Relaxed point defects in BiScO4 (P2/c)

Each is one defect in a periodic cell, named by the atoms that it adds and removes. Nearby atoms may have rearranged, and its site needn't be the most stable one. Unless it was free, the lattice is the bulk crystal's, which may come from another functional.

O in place of one Sc atom (Bi16O65Sc15, charge -4, atomic moments summing to 0.9 μB), loosely relaxed in r2SCAN:
96
Lattice="9.8075 -5.8033 0.0175 -9.8075 -5.8033 -0.0175 0.2605 -5.8033 -10.6436" pbc="T T T"
O 3.992 -12.074 -10.36
O -0.888 -12.22 -10.258
O -5.907 -9.296 -10.264
O -1.119 -9.159 -10.327
O -1.139 -15.115 -10.24
O -5.756 -12.223 -10.228
O 3.804 -9.248 -10.208
O -0.874 -6.382 -10.235
Bi 0.229 -16.341 -9.305
Sc -2.237 -13.545 -9.343
Bi 5.08 -10.621 -9.33
Bi -4.68 -10.536 -9.307
Bi 0.16 -10.44 -9.35
Sc -2.251 -7.692 -9.321
Sc 2.688 -7.721 -9.282
O 2.17 -12.882 -9.133
O -3.563 -12.186 -8.409
O 6.223 -12.209 -8.368
O 1.528 -12.073 -8.404
O -3.291 -9.295 -8.42
O 6.339 -9.303 -8.417
O 1.33 -6.402 -8.381
O 1.588 -9.227 -8.349
O 1.342 -15.084 -8.221
O -1.361 -14.046 -7.646
O -5.856 -11.037 -7.597
O -0.934 -10.982 -7.606
O -1.105 -8.132 -7.61
O -1.003 -5.263 -7.607
O 3.953 -10.998 -7.537
O -5.922 -8.232 -7.514
O 3.761 -8.119 -7.538
Sc -2.22 -9.685 -6.671
Sc 7.464 -9.715 -6.697
Sc -7.172 -9.599 -6.71
Bi -4.769 -6.859 -6.661
Bi 0.173 -6.815 -6.662
Bi 5.083 -6.829 -6.665
Bi 0.095 -12.826 -6.564
Sc 2.584 -9.685 -6.626
O -3.598 -11.018 -5.76
O -3.369 -8.104 -5.765
O 6.147 -11.036 -5.692
O 1.472 -8.109 -5.72
O 6.368 -8.138 -5.719
O 1.299 -5.231 -5.717
O 1.322 -10.983 -5.644
O -8.238 -8.275 -5.58
O -6.064 -9.314 -4.881
O -1.179 -9.273 -4.909
O 3.722 -9.265 -4.905
O 8.618 -9.272 -4.947
O -5.922 -6.424 -4.893
O -1.017 -6.386 -4.941
O 3.932 -6.435 -4.916
O -1.047 -12.178 -4.784
Bi -4.768 -10.602 -4.022
Bi 0.141 -10.583 -3.98
Bi 4.965 -10.602 -3.972
Sc -7.233 -7.78 -3.962
Sc -2.345 -7.739 -4.018
Sc 2.552 -7.745 -3.981
Sc 7.454 -7.749 -3.984
Bi 0.129 -4.765 -4.014
O -3.459 -9.305 -3.113
O 1.464 -9.299 -3.082
O 6.303 -9.301 -3.083
O -3.707 -6.411 -3.066
O 1.192 -6.417 -3.097
O 1.231 -12.234 -3.015
O 6.13 -6.415 -3.047
O 1.406 -3.503 -3.005
O -1.322 -8.082 -2.27
O -1.094 -5.192 -2.31
O 3.844 -5.189 -2.3
O -1.279 -2.301 -2.264
O -1.008 -10.954 -2.207
O -6.16 -8.141 -2.206
O 3.628 -8.093 -2.241
O -5.986 -5.184 -2.243
Sc -2.412 -9.654 -1.351
Sc -2.436 -3.861 -1.361
Bi -4.877 -6.805 -1.318
Bi 0.032 -6.827 -1.327
Bi 4.931 -6.798 -1.307
Sc 2.512 -3.909 -1.288
Bi 0.047 -1.021 -1.309
Sc 2.474 -9.576 -1.212
O 1.146 -8.271 -0.511
O 1.094 -5.167 -0.485
O -3.592 -8.141 -0.446
O 6.249 -8.107 -0.424
O -3.724 -5.209 -0.399
O 6.101 -5.194 -0.403
O 1.324 -2.343 -0.379
O 1.189 -11.048 -0.336

O in place of one Bi atom (Bi15O65Sc16, charge +1, atomic moments summing to 1.6 μB), loosely relaxed in r2SCAN:
96
Lattice="9.8075 -5.8033 0.0175 -9.8075 -5.8033 -0.0175 0.2605 -5.8033 -10.6436" pbc="T T T"
O -5.78 -12.209 -10.277
O -0.878 -12.186 -10.265
O 4.069 -12.177 -10.277
O 3.757 -15.072 -10.174
O -1.082 -9.287 -10.222
O 3.852 -9.271 -10.232
O -0.85 -6.414 -10.244
O -0.689 -14.957 -10.054
Sc 2.696 -13.403 -9.393
O 0.214 -15.694 -9.349
Bi -4.704 -10.562 -9.325
Bi 0.228 -10.577 -9.312
Bi 5.154 -10.552 -9.3
Sc -2.203 -7.728 -9.286
Sc 2.628 -7.699 -9.313
Sc -2.234 -13.413 -9.237
O 1.081 -14.964 -8.64
O -3.611 -12.181 -8.353
O 1.328 -12.196 -8.364
O 6.224 -12.213 -8.351
O -3.406 -9.276 -8.39
O 1.538 -9.295 -8.398
O 6.5 -9.266 -8.426
O 1.259 -6.447 -8.412
O -5.927 -11.026 -7.628
O -0.99 -11.041 -7.616
O 3.944 -11.024 -7.606
O -1.178 -8.181 -7.554
O -6.151 -8.137 -7.632
O 3.753 -8.138 -7.582
O -1.202 -5.406 -7.572
O -1.186 -13.912 -7.522
Sc -7.208 -9.687 -6.662
Sc -2.308 -9.689 -6.654
Bi -4.786 -6.861 -6.671
Bi 0.169 -6.861 -6.704
Bi 0.144 -12.606 -6.637
Sc 2.607 -9.676 -6.649
Sc 7.471 -9.65 -6.622
Bi 5.014 -6.832 -6.623
O 1.461 -13.946 -5.785
O 1.211 -5.163 -5.804
O -3.669 -11.011 -5.737
O 1.259 -11.007 -5.714
O 6.152 -11.029 -5.719
O -3.473 -8.149 -5.721
O 1.475 -8.135 -5.728
O 6.338 -8.128 -5.716
O -6.136 -9.319 -4.961
O -1.026 -12.207 -4.907
O -1.233 -9.326 -4.89
O 3.694 -9.31 -4.904
O -0.973 -6.461 -4.916
O -5.937 -6.43 -4.94
O 3.858 -6.39 -4.902
O -1.218 -3.503 -4.918
Bi -4.798 -10.581 -3.997
Bi 0.1 -10.595 -3.973
Bi 5.004 -10.609 -3.981
Sc -7.277 -7.766 -4.013
Sc -2.333 -7.759 -3.994
Sc 2.549 -7.769 -3.991
Sc 7.455 -7.772 -3.978
Bi 0.101 -4.8 -4.02
O 1.182 -12.257 -3.085
O 1.416 -9.306 -3.062
O 6.316 -9.312 -3.056
O -3.678 -6.43 -3.057
O 1.227 -6.402 -3.071
O 6.151 -6.395 -3.061
O 1.424 -3.521 -3.092
O -3.468 -9.316 -3.035
O -6.147 -8.145 -2.279
O -5.955 -5.221 -2.26
O -1.061 -5.202 -2.274
O -1.008 -10.972 -2.18
O -1.263 -8.137 -2.208
O 3.669 -8.125 -2.247
O 3.874 -5.2 -2.242
O -1.28 -2.325 -2.246
Sc -2.385 -9.677 -1.322
Sc 2.534 -9.645 -1.34
Bi -4.833 -6.861 -1.327
Bi 0.05 -6.799 -1.344
Bi 4.994 -6.829 -1.342
Sc -2.409 -3.878 -1.329
Sc 2.504 -3.883 -1.326
Bi 0.049 -1.057 -1.311
O 1.387 -8.101 -0.464
O -3.468 -8.135 -0.369
O -8.43 -5.396 -0.434
O -3.754 -5.217 -0.378
O 1.186 -5.235 -0.365
O 1.362 -2.372 -0.425
O -3.55 -2.329 -0.399
O 6.135 -5.225 -0.347

O in place of one Bi atom (Bi15O65Sc16, charge -1), loosely relaxed in r2SCAN:
96
Lattice="9.8075 -5.8033 0.0175 -9.8075 -5.8033 -0.0175 0.2605 -5.8033 -10.6436" pbc="T T T"
O 8.751 -12.205 -10.356
O 4.009 -12.176 -10.274
O -5.718 -12.217 -10.245
O -0.872 -12.217 -10.238
O -6.095 -9.311 -10.169
O -1.092 -9.29 -10.226
O 3.842 -9.257 -10.228
O -0.666 -15.049 -10.029
Sc 2.708 -13.426 -9.392
O 0.211 -15.784 -9.326
Bi -4.665 -10.551 -9.334
Bi 0.227 -10.562 -9.313
Bi 5.124 -10.546 -9.291
Sc -2.16 -7.642 -9.321
Sc 2.618 -7.638 -9.302
Sc -2.247 -13.432 -9.236
O 1.062 -15.045 -8.642
O -3.553 -12.178 -8.353
O 1.327 -12.221 -8.391
O 6.172 -12.219 -8.385
O -3.389 -9.26 -8.395
O 1.552 -9.292 -8.403
O 6.545 -9.307 -8.448
O 1.498 -6.407 -8.267
O -1.142 -13.93 -7.557
O -5.825 -10.991 -7.593
O -0.967 -11.031 -7.611
O 3.914 -11.02 -7.59
O -1.139 -8.168 -7.578
O 3.821 -8.164 -7.592
O -6.157 -8.146 -7.62
O -1.076 -5.3 -7.478
Bi 0.186 -6.773 -6.76
Sc -2.279 -9.65 -6.675
Sc 7.56 -9.74 -6.65
Bi -4.793 -6.852 -6.675
Bi 0.167 -12.617 -6.648
Sc -7.178 -9.743 -6.636
Sc 2.598 -9.623 -6.647
Bi 5.06 -6.843 -6.623
O 1.475 -13.962 -5.795
O -3.637 -11.001 -5.721
O 1.268 -11.002 -5.735
O 6.142 -11.028 -5.72
O -3.458 -8.128 -5.736
O 1.462 -8.109 -5.734
O 6.387 -8.132 -5.729
O 1.289 -5.174 -5.695
O -1.031 -12.214 -4.957
O -6.121 -9.306 -4.954
O -1.236 -9.323 -4.898
O 3.683 -9.302 -4.897
O -0.957 -6.464 -4.889
O -5.942 -6.434 -4.934
O 3.871 -6.405 -4.912
O -1.208 -3.502 -4.902
Bi -4.803 -10.595 -3.997
Bi 0.094 -10.617 -3.986
Bi 5.001 -10.601 -3.984
Sc -7.299 -7.757 -4
Sc -2.317 -7.759 -4
Sc 2.523 -7.766 -3.99
Sc 7.48 -7.765 -3.977
Bi 0.097 -4.811 -4.003
O 1.148 -12.271 -3.1
O 1.404 -9.308 -3.083
O 6.323 -9.305 -3.072
O -3.673 -6.434 -3.068
O 6.127 -6.411 -3.058
O 1.433 -3.524 -3.085
O -3.487 -9.306 -3.041
O 1.222 -6.412 -3.033
O -1.099 -10.981 -2.297
O -6.158 -8.126 -2.264
O -5.947 -5.223 -2.264
O -1.073 -5.202 -2.252
O 3.83 -5.201 -2.261
O -1.265 -2.31 -2.253
O -1.278 -8.157 -2.192
O 3.614 -8.131 -2.237
Sc -2.413 -9.748 -1.344
Sc 2.442 -9.739 -1.312
Bi -4.817 -6.856 -1.325
Bi 0.03 -6.813 -1.334
Bi 4.946 -6.845 -1.345
Sc -2.401 -3.82 -1.337
Sc 2.475 -3.845 -1.306
Bi 0.008 -0.971 -1.226
O 1.262 -11.1 -0.514
O -3.453 -8.146 -0.38
O 1.343 -8.12 -0.429
O -3.718 -5.217 -0.395
O 1.165 -5.227 -0.371
O 6.016 -5.186 -0.391
O -3.629 -2.364 -0.388
O 1.333 -2.363 -0.4

O in place of one Bi atom (Bi15O65Sc16, charge -3), loosely relaxed in r2SCAN:
96
Lattice="9.8075 -5.8033 0.0175 -9.8075 -5.8033 -0.0175 0.2605 -5.8033 -10.6436" pbc="T T T"
O 8.741 -12.16 -10.409
O 3.991 -12.182 -10.262
O -5.692 -12.239 -10.229
O -0.887 -12.159 -10.225
O -6.039 -9.302 -10.213
O -1.091 -9.251 -10.228
O 3.828 -9.248 -10.221
O -0.687 -14.891 -10.111
Sc 2.648 -13.501 -9.39
O 0.223 -15.676 -9.31
Bi -4.651 -10.555 -9.338
Bi 5.105 -10.555 -9.29
Bi 0.228 -10.525 -9.314
Sc -2.146 -7.601 -9.331
Sc 2.603 -7.606 -9.3
Sc -2.194 -13.497 -9.235
O 1.143 -14.894 -8.531
O -3.536 -12.18 -8.361
O 1.341 -12.163 -8.405
O 6.148 -12.238 -8.397
O 1.548 -9.258 -8.4
O 6.494 -9.303 -8.417
O -3.376 -9.244 -8.409
O 1.502 -6.375 -8.219
O -5.826 -10.979 -7.598
O -0.958 -11.012 -7.616
O 3.92 -11.007 -7.566
O -6.168 -8.16 -7.627
O -1.123 -8.186 -7.603
O 3.811 -8.146 -7.598
O -1.213 -13.885 -7.495
O -1.172 -5.375 -7.362
Sc -7.314 -9.752 -6.783
Bi 0.174 -12.627 -6.688
Sc -2.279 -9.652 -6.692
Sc 2.601 -9.606 -6.653
Bi -4.801 -6.878 -6.673
Bi 0.16 -6.769 -6.739
Sc 7.546 -9.747 -6.646
Bi 5.065 -6.825 -6.633
O 1.472 -13.952 -5.798
O 1.268 -10.996 -5.773
O -3.633 -10.995 -5.725
O 6.126 -11.035 -5.712
O -3.447 -8.145 -5.725
O 1.462 -8.101 -5.73
O 6.346 -8.139 -5.702
O 1.269 -5.181 -5.671
O -1.031 -12.22 -4.986
O -6.153 -9.345 -5.008
O -1.229 -9.348 -4.915
O 3.676 -9.314 -4.896
O -5.944 -6.457 -4.92
O 3.891 -6.418 -4.901
O -1.223 -3.524 -4.882
O -0.928 -6.531 -4.807
Bi -4.804 -10.571 -3.997
Bi 0.111 -10.637 -4.013
Bi 5 -10.614 -3.982
Sc -7.295 -7.81 -4.025
Sc -2.321 -7.814 -3.974
Sc 2.526 -7.76 -3.984
Sc 7.473 -7.76 -3.982
Bi 0.081 -4.838 -3.976
O 1.121 -12.33 -3.178
O 1.417 -9.328 -3.104
O 6.327 -9.315 -3.071
O -3.672 -6.458 -3.09
O 6.11 -6.423 -3.063
O 1.42 -3.545 -3.075
O -3.46 -9.344 -2.988
O 1.224 -6.416 -3
O -1.076 -10.986 -2.319
O -6.172 -8.149 -2.281
O 3.656 -8.142 -2.266
O -5.935 -5.235 -2.273
O 3.825 -5.196 -2.258
O -1.267 -2.3 -2.257
O -1.278 -8.153 -2.186
O -1.075 -5.195 -2.214
Sc 2.455 -9.748 -1.32
Bi -4.81 -6.889 -1.329
Bi 0.02 -6.827 -1.299
Bi 4.934 -6.828 -1.331
Sc -2.407 -3.805 -1.332
Sc 2.469 -3.849 -1.297
Sc -2.282 -9.762 -1.196
Bi 0.032 -0.966 -1.246
O -8.446 -5.373 -0.636
O 1.412 -8.078 -0.492
O -3.435 -8.167 -0.369
O 6.19 -8.148 -0.368
O -3.725 -5.206 -0.417
O 1.149 -5.209 -0.371
O 6.014 -5.175 -0.386
O 1.314 -2.383 -0.383

O in place of one Bi atom (Bi15O65Sc16, charge -5), loosely relaxed in r2SCAN:
96
Lattice="9.8075 -5.8033 0.0175 -9.8075 -5.8033 -0.0175 0.2605 -5.8033 -10.6436" pbc="T T T"
O -1.136 -14.832 -10.428
O -1.028 -6.422 -10.345
O -5.724 -12.227 -10.202
O 3.988 -12.248 -10.238
O -0.92 -12.124 -10.237
O -6.03 -9.329 -10.238
O -1.116 -9.29 -10.211
O 3.803 -9.295 -10.227
Sc -2.178 -13.609 -9.372
Sc 2.627 -13.574 -9.363
Sc -2.206 -7.632 -9.359
Bi -4.657 -10.558 -9.316
Bi 5.126 -10.574 -9.288
Bi 0.238 -10.549 -9.319
Sc 2.646 -7.675 -9.312
O 0.055 -16 -8.615
O -3.52 -12.165 -8.392
O 1.296 -12.242 -8.437
O 6.325 -12.081 -8.443
O 1.511 -9.253 -8.362
O 6.444 -9.251 -8.373
O -3.419 -9.211 -8.372
O 1.152 -15.179 -8.204
O 1.647 -6.419 -8.163
O 3.877 -10.984 -7.663
O -6.369 -8.318 -7.702
O -5.779 -10.987 -7.554
O -0.895 -10.967 -7.579
O 3.839 -8.167 -7.587
O -1.172 -8.067 -7.596
O -1.262 -13.83 -7.498
O -0.657 -4.924 -7.506
Bi 0.179 -12.655 -6.677
Sc -7.276 -9.801 -6.697
Sc -2.255 -9.642 -6.657
Bi -4.813 -7.019 -6.694
Bi 0.276 -6.83 -6.728
Bi 5.106 -6.831 -6.665
Sc 2.668 -9.675 -6.65
Sc 7.458 -9.648 -6.612
O 1.304 -11.04 -5.762
O -3.585 -11.035 -5.725
O 6.176 -10.97 -5.692
O -3.315 -8.271 -5.651
O -8.37 -8.168 -5.728
O 1.481 -8.174 -5.702
O 6.37 -8.128 -5.678
O 1.351 -5.285 -5.547
O -1.015 -12.222 -4.967
O -6.11 -9.286 -4.979
O -1.025 -6.383 -4.997
O -1.139 -9.321 -4.917
O 3.704 -9.262 -4.9
O 3.919 -6.417 -4.929
O -1.217 -3.491 -4.885
O -5.972 -6.369 -4.8
Bi -4.788 -10.563 -4.026
Bi 0.131 -10.636 -4
Bi 5.015 -10.597 -4.001
Sc -2.347 -7.754 -4.033
Sc -7.28 -7.747 -4.013
Sc 2.536 -7.737 -3.982
Bi 0.068 -4.829 -3.963
Sc 7.497 -7.732 -3.938
O 1.137 -12.305 -3.121
O -3.516 -9.279 -3.065
O 1.456 -9.335 -3.101
O 6.321 -9.275 -3.056
O -3.665 -6.406 -3.062
O 6.101 -6.411 -3.059
O 1.405 -3.543 -3.069
O 1.146 -6.472 -3.007
O -1.093 -11.014 -2.33
O -1.242 -8.154 -2.341
O -6.236 -8.114 -2.251
O 3.784 -5.202 -2.304
O 3.616 -8.115 -2.247
O -5.933 -5.162 -2.238
O -1.108 -5.212 -2.228
O -1.255 -2.305 -2.23
Bi -4.889 -6.809 -1.355
Sc -2.355 -9.689 -1.284
Sc 2.422 -9.744 -1.302
Bi -0.045 -6.891 -1.281
Bi 4.903 -6.808 -1.332
Sc 2.454 -3.852 -1.31
Sc -2.421 -3.818 -1.327
Bi 0.019 -0.938 -1.213
O -8.47 -5.357 -0.566
O -3.601 -8.091 -0.47
O 1.318 -8.154 -0.444
O 6.178 -8.136 -0.4
O -3.759 -5.165 -0.41
O 1.137 -5.24 -0.398
O 5.957 -5.154 -0.45
O 1.292 -2.395 -0.371

O in place of one Bi atom (Bi15O65Sc16, charge -7, atomic moments summing to 1.8 μB), loosely relaxed in r2SCAN:
96
Lattice="9.8075 -5.8033 0.0175 -9.8075 -5.8033 -0.0175 0.2605 -5.8033 -10.6436" pbc="T T T"
O 8.739 -12.147 -10.416
O 3.797 -15.055 -10.255
O 3.989 -12.163 -10.29
O 3.88 -9.192 -10.286
O -0.853 -12.176 -10.205
O -1.083 -9.237 -10.227
O -5.761 -12.138 -10.112
O -0.674 -14.995 -10.034
Sc 2.661 -13.457 -9.441
O 0.225 -15.774 -9.311
Bi -4.669 -10.527 -9.329
Bi 0.226 -10.518 -9.313
Bi 5.124 -10.528 -9.299
Sc -2.184 -7.576 -9.33
Sc 2.64 -7.58 -9.299
Sc -2.207 -13.456 -9.188
O 1.136 -14.999 -8.595
O 6.215 -12.139 -8.517
O 1.306 -12.178 -8.425
O 6.466 -9.252 -8.356
O 1.539 -9.241 -8.401
O -3.536 -12.163 -8.338
O -3.425 -9.19 -8.343
O 1.512 -6.355 -8.205
O -6.429 -8.272 -7.77
O 3.873 -10.962 -7.678
O -5.794 -10.954 -7.553
O -0.969 -11.007 -7.612
O -1.141 -8.167 -7.598
O 3.809 -8.122 -7.597
O -1.174 -13.929 -7.485
O -1.127 -5.333 -7.365
Sc -7.327 -9.785 -6.812
Bi 0.154 -12.613 -6.68
Sc 2.666 -9.632 -6.665
Bi -4.823 -7.035 -6.68
Bi 0.158 -6.781 -6.731
Sc 7.486 -9.767 -6.621
Sc -2.298 -9.643 -6.619
Bi 5.072 -6.808 -6.612
O 1.365 -13.999 -5.82
O 1.28 -10.998 -5.798
O -3.568 -11.06 -5.744
O 6.102 -10.988 -5.721
O 1.457 -8.115 -5.744
O 6.364 -8.124 -5.692
O 1.243 -5.209 -5.66
O -3.354 -8.305 -5.536
O -6.231 -9.257 -5.165
O -1.012 -12.232 -4.955
O -1.149 -9.357 -4.887
O 3.697 -9.278 -4.921
O -6.028 -6.379 -4.858
O 3.876 -6.416 -4.929
O -1.275 -3.53 -4.866
O -0.945 -6.526 -4.823
Sc -7.295 -7.802 -4.089
Bi 0.159 -10.641 -4.004
Bi 4.999 -10.648 -3.983
Bi -4.808 -10.42 -3.998
Sc 2.567 -7.743 -4.012
Sc 7.435 -7.744 -3.954
Bi 0.036 -4.84 -3.983
Sc -2.317 -7.803 -3.912
O 1.139 -12.329 -3.161
O 1.469 -9.333 -3.119
O -3.588 -6.381 -3.145
O 1.344 -3.555 -3.1
O 6.305 -9.28 -3.045
O 1.207 -6.428 -3.03
O 6.123 -6.419 -3.038
O -3.379 -9.26 -2.836
O -6.259 -8.307 -2.465
O -1.049 -11.015 -2.332
O 3.637 -8.127 -2.274
O -5.909 -5.188 -2.262
O -1.17 -8.198 -2.163
O 3.759 -5.259 -2.239
O -1.086 -5.195 -2.188
O -1.262 -2.313 -2.241
Bi 4.926 -6.81 -1.355
Sc 2.49 -3.841 -1.365
Sc 2.514 -9.768 -1.346
Bi -4.789 -7.038 -1.323
Bi 0.038 -6.81 -1.307
Sc -2.473 -3.831 -1.318
Bi 0.034 -0.976 -1.253
Sc -2.281 -9.793 -1.186
O 1.316 -11.134 -0.62
O 1.369 -8.124 -0.502
O 6.193 -8.122 -0.369
O 1.16 -5.203 -0.373
O 5.985 -5.15 -0.433
O 1.334 -2.362 -0.387
O -3.678 -5.161 -0.306
O -3.181 -8.277 -0.233

O in place of one Bi atom (Bi15O65Sc16, charge +2, atomic moments summing to 0.8 μB), loosely relaxed in r2SCAN:
96
Lattice="9.8075 -5.8033 0.0175 -9.8075 -5.8033 -0.0175 0.2605 -5.8033 -10.6436" pbc="T T T"
O -5.863 -12.162 -10.298
O -0.868 -12.211 -10.284
O 4.12 -12.165 -10.279
O 3.719 -15.045 -10.157
O -1.091 -9.333 -10.232
O 3.881 -9.263 -10.247
O -0.713 -6.506 -10.128
O -0.599 -15.02 -10.016
Sc 2.736 -13.321 -9.392
O 0.23 -15.729 -9.32
Bi 0.226 -10.601 -9.309
Bi -4.745 -10.537 -9.309
Bi 5.199 -10.536 -9.317
Sc 2.638 -7.752 -9.315
Sc -2.181 -7.748 -9.31
Sc -2.277 -13.322 -9.234
O 1.05 -15.023 -8.615
O 6.539 -9.237 -8.452
O 1.17 -6.503 -8.506
O -3.428 -9.261 -8.382
O 1.548 -9.335 -8.397
O -3.663 -12.166 -8.348
O 1.325 -12.213 -8.345
O 6.323 -12.158 -8.324
O -1.134 -13.939 -7.58
O -1.029 -11.083 -7.639
O -5.981 -11.037 -7.638
O 3.968 -11.035 -7.641
O -1.178 -8.205 -7.558
O 3.753 -8.157 -7.584
O -6.132 -8.123 -7.639
O -1.183 -5.359 -7.545
Sc -2.315 -9.7 -6.652
Bi 0.156 -6.884 -6.712
Bi -4.754 -6.847 -6.677
Bi 0.134 -12.602 -6.619
Sc -7.168 -9.66 -6.62
Sc 2.609 -9.711 -6.648
Sc 7.455 -9.638 -6.619
Bi 4.975 -6.827 -6.615
O 1.17 -5.144 -5.883
O 1.462 -13.941 -5.782
O -3.705 -10.999 -5.752
O 1.495 -8.127 -5.759
O 1.238 -11.002 -5.696
O 6.159 -11.016 -5.708
O -3.458 -8.139 -5.726
O 6.352 -8.095 -5.737
O -5.939 -6.416 -4.963
O -1.055 -12.197 -4.905
O -6.125 -9.295 -4.943
O -1.243 -9.333 -4.878
O 3.703 -9.3 -4.912
O -0.95 -6.477 -4.91
O 3.83 -6.375 -4.897
O -1.217 -3.497 -4.927
Bi -4.806 -10.583 -4.001
Bi 4.999 -10.612 -3.982
Sc 2.539 -7.78 -4
Sc 7.459 -7.781 -3.969
Sc -7.281 -7.741 -4.004
Sc -2.332 -7.739 -3.997
Bi 0.113 -4.803 -4.045
Bi 0.081 -10.603 -3.94
O 1.142 -12.282 -3.079
O -3.488 -9.296 -3.059
O 1.413 -9.301 -3.059
O 6.298 -9.3 -3.054
O 1.248 -6.394 -3.081
O 6.171 -6.376 -3.069
O 1.436 -3.531 -3.107
O -3.677 -6.417 -3.038
O -6.154 -8.141 -2.277
O -5.966 -5.212 -2.273
O -1.047 -5.199 -2.289
O -1.268 -8.138 -2.203
O 3.648 -8.093 -2.231
O 3.9 -5.195 -2.231
O -1.301 -2.326 -2.227
O -0.981 -10.95 -2.106
Sc -2.445 -9.66 -1.381
Bi 0.061 -6.802 -1.37
Bi 5.025 -6.828 -1.352
Sc 2.546 -9.635 -1.348
Bi -4.862 -6.848 -1.323
Sc -2.418 -3.907 -1.336
Sc 2.509 -3.898 -1.332
Bi 0.039 -1.081 -1.279
O -8.454 -5.341 -0.471
O -3.48 -8.122 -0.361
O 1.331 -8.129 -0.403
O -3.56 -2.352 -0.398
O 1.38 -2.393 -0.43
O 1.215 -5.274 -0.347
O -3.773 -5.232 -0.342
O 6.177 -5.234 -0.345

O in place of one Bi atom (Bi15O65Sc16, charge -2, atomic moments summing to 0.9 μB), loosely relaxed in r2SCAN:
96
Lattice="9.8075 -5.8033 0.0175 -9.8075 -5.8033 -0.0175 0.2605 -5.8033 -10.6436" pbc="T T T"
O 8.746 -12.188 -10.394
O 3.999 -12.177 -10.268
O -5.697 -12.234 -10.235
O -0.879 -12.189 -10.234
O -6.062 -9.308 -10.189
O -1.093 -9.272 -10.224
O 3.835 -9.256 -10.22
O -0.681 -14.963 -10.056
Sc 2.679 -13.46 -9.39
O 0.222 -15.727 -9.317
Bi -4.655 -10.553 -9.338
Bi 5.109 -10.553 -9.288
Bi 0.227 -10.544 -9.314
Sc -2.15 -7.62 -9.327
Sc 2.604 -7.621 -9.303
Sc -2.223 -13.461 -9.239
O 1.127 -14.968 -8.587
O -3.546 -12.178 -8.359
O 1.332 -12.193 -8.397
O 6.152 -12.234 -8.394
O -3.381 -9.256 -8.409
O 1.551 -9.276 -8.405
O 6.515 -9.307 -8.438
O 1.502 -6.395 -8.23
O -5.82 -10.983 -7.598
O -0.964 -11.017 -7.617
O 3.919 -11.013 -7.572
O -1.13 -8.182 -7.593
O 3.82 -8.157 -7.6
O -6.158 -8.146 -7.62
O -1.191 -13.893 -7.523
O -1.137 -5.346 -7.4
Bi 0.162 -12.617 -6.669
Sc -7.238 -9.751 -6.701
Sc -2.28 -9.651 -6.687
Sc 7.557 -9.742 -6.652
Sc 2.595 -9.607 -6.651
Bi -4.793 -6.861 -6.673
Bi 0.163 -6.766 -6.745
Bi 5.063 -6.835 -6.632
O 1.476 -13.954 -5.804
O 1.264 -10.995 -5.761
O -3.638 -11 -5.726
O 6.134 -11.033 -5.714
O -3.457 -8.135 -5.733
O 1.46 -8.103 -5.731
O 6.357 -8.138 -5.711
O 1.28 -5.176 -5.677
O -1.038 -12.213 -4.974
O -6.139 -9.332 -4.98
O -1.237 -9.338 -4.907
O 3.678 -9.311 -4.896
O -5.939 -6.449 -4.928
O 3.883 -6.416 -4.908
O -1.214 -3.514 -4.891
O -0.931 -6.509 -4.824
Bi -4.804 -10.591 -3.999
Bi 0.104 -10.627 -4.003
Bi 5 -10.609 -3.982
Sc -7.298 -7.785 -4.015
Sc -2.315 -7.788 -3.984
Sc 2.524 -7.764 -3.987
Sc 7.477 -7.764 -3.98
Bi 0.091 -4.825 -3.983
O 1.124 -12.312 -3.16
O 1.409 -9.318 -3.094
O 6.324 -9.311 -3.071
O -3.674 -6.45 -3.074
O 6.119 -6.419 -3.057
O 1.431 -3.534 -3.079
O -3.47 -9.334 -3.018
O 1.232 -6.409 -3.013
O -1.086 -10.981 -2.312
O -6.156 -8.136 -2.268
O 3.645 -8.139 -2.257
O -5.941 -5.231 -2.268
O 3.831 -5.198 -2.258
O -1.265 -2.301 -2.254
O -1.28 -8.153 -2.18
O -1.07 -5.191 -2.224
Sc -2.364 -9.759 -1.289
Sc 2.443 -9.742 -1.314
Bi -4.818 -6.864 -1.328
Bi 0.032 -6.814 -1.319
Bi 4.937 -6.836 -1.333
Sc -2.4 -3.805 -1.334
Sc 2.473 -3.848 -1.299
Bi 0.029 -0.963 -1.24
O 1.327 -11.148 -0.586
O 1.387 -8.087 -0.463
O 6.18 -8.159 -0.366
O -3.454 -8.148 -0.382
O -3.725 -5.21 -0.411
O 1.157 -5.214 -0.368
O 6.011 -5.179 -0.385
O 1.323 -2.378 -0.393
